Relaxed structures from a DFT study of Ta at the Σ3 (111)[1-10] symmetric tilt grain boundary (coherent twin) in fcc Cu

They can include metastable forms and reference structures, such as a clean host or a free molecule. Learned potentials proposed many of the starting structures, and made any amorphous part.

A bicrystal and its third vector (Cu143Ta), relaxed in r2SCAN:
144
Lattice="7.5851 -4.3793 0 7.5851 4.3793 0 0 0 24.8133" pbc="T T T"
Cu 5.044 -2.181 0.001
Cu 10.098 -2.183 -0.001
Cu 1.25 0.009 -0.001
Cu 3.777 0.009 -0.001
Cu 6.306 0.007 0.001
Cu 8.835 0.01 0.001
Cu 11.362 0.01 0.001
Cu 13.891 0.007 0.001
Cu 7.568 2.199 0.001
Cu 6.308 -2.911 2.067
Cu 8.834 -2.911 2.065
Cu 2.514 -0.722 2.065
Cu 5.04 -0.72 2.064
Cu 7.571 -0.723 2.067
Cu 10.099 -0.724 2.064
Cu 12.626 -0.723 2.067
Cu 3.778 1.469 2.065
Cu 6.304 1.468 2.067
Cu 8.835 1.47 2.067
Cu 11.362 1.47 2.067
Cu 7.572 3.659 2.064
Cu 7.569 -3.639 4.129
Cu 3.777 -1.453 4.129
Cu 8.832 -1.451 4.129
Cu 11.365 -1.451 4.129
Cu 6.298 -1.446 4.121
Cu 2.514 0.738 4.119
Cu 5.043 0.74 4.129
Cu 7.57 0.738 4.128
Cu 10.099 0.729 4.121
Cu 12.627 0.738 4.128
Cu 6.315 2.933 4.121
Cu 8.836 2.926 4.129
Cu 5.036 -2.179 6.197
Cu 7.552 -2.171 6.175
Cu 10.099 -2.181 6.178
Cu 1.249 0.008 6.178
Cu 3.778 0.008 6.178
Cu 6.302 0.012 6.197
Cu 8.834 0.002 6.197
Cu 11.364 0.002 6.197
Cu 13.896 0.012 6.197
Cu 5.061 2.209 6.175
Cu 7.576 2.2 6.197
Cu 10.099 2.177 6.175
Cu 8.808 -2.896 8.217
Cu 2.514 -0.753 8.217
Cu 3.805 1.484 8.217
Cu 6.293 -2.902 8.26
Cu 5.031 -0.715 8.268
Cu 7.556 -0.715 8.26
Cu 10.099 -0.734 8.268
Cu 12.643 -0.715 8.26
Cu 6.32 1.478 8.26
Cu 8.837 1.452 8.26
Cu 11.361 1.452 8.26
Cu 7.582 3.664 8.268
Cu 7.518 -3.64 10.341
Cu 3.804 -1.498 10.341
Cu 6.306 -1.451 10.341
Cu 8.808 -1.407 10.341
Cu 11.391 -1.407 10.341
Ta 2.514 0.738 10.349
Cu 5.095 0.739 10.341
Cu 7.571 0.738 10.338
Cu 10.099 0.737 10.341
Cu 12.628 0.738 10.338
Cu 6.307 2.928 10.341
Cu 8.81 2.882 10.341
Cu 5.056 -2.189 12.425
Cu 7.582 -2.188 12.424
Cu 6.32 0 12.425
Cu 8.835 0.023 12.425
Cu 11.364 0.023 12.425
Cu 13.879 0 12.425
Cu 5.032 2.191 12.424
Cu 7.558 2.19 12.425
Cu 10.099 2.21 12.424
Cu 10.1 -2.146 12.47
Cu 1.219 -0.01 12.47
Cu 3.81 -0.01 12.469
Cu 7.561 -3.637 14.514
Cu 3.78 -1.463 14.514
Cu 6.303 -1.449 14.492
Cu 8.826 -1.445 14.514
Cu 11.373 -1.445 14.514
Cu 2.515 0.738 14.509
Cu 5.053 0.742 14.514
Cu 7.571 0.738 14.491
Cu 10.1 0.732 14.492
Cu 12.628 0.738 14.491
Cu 6.312 2.93 14.492
Cu 8.834 2.916 14.514
Cu 6.301 -2.907 16.563
Cu 8.834 -2.911 16.566
Cu 2.514 -0.723 16.566
Cu 5.039 -0.72 16.565
Cu 7.564 -0.719 16.563
Cu 10.099 -0.726 16.565
Cu 12.635 -0.719 16.563
Cu 3.78 1.468 16.566
Cu 6.313 1.472 16.563
Cu 8.836 1.46 16.563
Cu 11.363 1.46 16.563
Cu 7.575 3.659 16.565
Cu 5.039 -2.181 18.625
Cu 7.57 -2.181 18.625
Cu 10.099 -2.181 18.627
Cu 1.25 0.008 18.627
Cu 3.779 0.008 18.627
Cu 6.304 0.01 18.625
Cu 8.835 0.005 18.625
Cu 11.364 0.005 18.625
Cu 13.894 0.01 18.625
Cu 5.043 2.198 18.625
Cu 7.574 2.199 18.625
Cu 10.099 2.197 18.625
Cu 7.571 -3.641 20.687
Cu 3.778 -1.451 20.687
Cu 6.306 -1.451 20.69
Cu 8.835 -1.452 20.688
Cu 11.363 -1.452 20.687
Cu 2.514 0.738 20.683
Cu 5.042 0.738 20.687
Cu 7.571 0.738 20.683
Cu 10.099 0.737 20.69
Cu 12.627 0.738 20.683
Cu 6.307 2.928 20.69
Cu 8.835 2.928 20.688
Cu 6.306 -2.914 22.747
Cu 8.836 -2.912 22.746
Cu 2.514 -0.72 22.746
Cu 5.041 -0.721 22.748
Cu 7.573 -0.72 22.747
Cu 10.099 -0.723 22.749
Cu 12.625 -0.72 22.747
Cu 3.776 1.467 22.746
Cu 6.307 1.465 22.747
Cu 8.832 1.469 22.747
Cu 11.366 1.469 22.747
Cu 7.572 3.658 22.748
Cu 7.57 -2.181 24.809
Cu 5.042 2.198 24.809
Cu 10.098 2.199 24.809

A bicrystal and its third vector (Cu71Ta), relaxed in r2SCAN:
72
Lattice="5.0567 4.3793 -0.0031 -2.5284 4.3793 0.0005 -0.0117 -0.0041 24.896" pbc="T T T"
Cu 1.256 1.47 2.055
Cu -0.003 3.662 2.055
Cu 2.523 3.658 2.062
Cu 1.257 5.85 2.06
Cu 3.786 5.851 2.062
Cu 2.517 8.035 2.053
Cu -0.01 0.727 4.115
Cu -1.272 2.931 4.11
Cu 1.257 2.924 4.121
Cu -0.008 5.115 4.12
Cu 2.52 5.115 4.124
Cu 1.257 7.303 4.132
Cu -0.021 2.183 6.155
Cu 2.52 2.194 6.189
Cu -1.276 4.38 6.18
Cu 1.26 4.379 6.184
Cu 3.78 4.378 6.205
Cu 2.532 6.578 6.182
Cu 1.233 1.462 8.226
Cu -0.013 3.626 8.223
Cu 1.28 5.848 8.235
Cu 2.518 3.639 8.286
Cu 3.779 5.833 8.267
Cu 2.525 8.034 8.277
Cu -0.042 0.744 10.375
Cu -1.308 2.884 10.374
Cu 1.249 2.913 10.37
Ta -0.013 5.104 10.379
Cu 2.545 5.082 10.371
Cu 1.286 7.32 10.376
Cu -0.013 2.184 12.473
Cu 2.516 2.202 12.525
Cu -1.306 4.353 12.515
Cu 1.27 4.359 12.52
Cu 3.782 4.373 12.48
Cu 2.509 6.548 12.476
Cu -0.024 0.727 14.569
Cu -1.282 2.9 14.573
Cu 1.243 2.909 14.588
Cu -0.019 5.099 14.568
Cu 2.52 5.099 14.567
Cu 1.256 7.301 14.569
Cu 1.243 1.449 16.632
Cu -0.022 3.645 16.638
Cu 2.51 3.643 16.633
Cu 1.248 5.833 16.627
Cu 3.773 5.833 16.64
Cu 2.513 8.025 16.631
Cu -0.02 2.188 18.697
Cu 2.507 2.186 18.692
Cu -1.286 4.376 18.702
Cu 1.245 4.378 18.697
Cu 3.771 4.374 18.693
Cu 2.508 6.569 18.697
Cu -0.026 0.728 20.759
Cu -1.288 2.92 20.767
Cu 1.239 2.919 20.761
Cu -0.023 5.109 20.759
Cu 2.506 5.11 20.754
Cu 1.24 7.298 20.759
Cu 1.234 1.46 22.819
Cu -0.026 3.654 22.823
Cu 2.502 3.655 22.818
Cu 1.241 5.839 22.818
Cu 3.766 5.841 22.82
Cu 2.499 8.031 22.822
Cu -0.017 2.199 24.886
Cu 2.513 2.199 24.881
Cu -1.283 4.388 24.89
Cu 1.249 4.388 24.89
Cu 3.775 4.39 24.889
Cu 2.511 6.576 24.886

A bicrystal and its third vector (Cu35Ta), relaxed in r2SCAN:
36
Lattice="3.7926 2.1896 -0.0001 -3.7926 2.1896 0 -0.0002 -0.0005 25.0011" pbc="T T T"
Cu -1.273 1.463 2.045
Cu 1.252 1.468 2.045
Cu -0.005 3.658 2.045
Cu -0.009 0.736 4.113
Cu -1.273 2.926 4.092
Cu 1.255 2.926 4.113
Cu -2.532 2.199 6.167
Cu -0.015 2.2 6.167
Cu 2.519 2.19 6.167
Cu -1.274 1.447 8.242
Cu 1.238 1.476 8.242
Cu 0.007 3.666 8.242
Cu -0.01 0.737 10.416
Ta -1.275 2.926 10.423
Cu 1.254 2.926 10.416
Cu -2.561 2.183 12.597
Cu 0.013 2.183 12.597
Cu 2.519 2.222 12.598
Cu -1.274 2.926 14.644
Cu -0.01 0.736 14.691
Cu 1.255 2.926 14.691
Cu -1.273 1.471 16.736
Cu 1.26 1.463 16.736
Cu -0.014 3.653 16.736
Cu -2.54 2.194 18.797
Cu -0.006 2.194 18.797
Cu 2.519 2.199 18.797
Cu -0.009 0.736 20.858
Cu -1.273 2.925 20.855
Cu 1.255 2.925 20.858
Cu -1.273 1.465 22.916
Cu 1.255 1.466 22.916
Cu -0.008 3.656 22.916
Cu -2.535 2.197 24.981
Cu -0.011 2.197 24.981
Cu 2.52 2.193 24.981
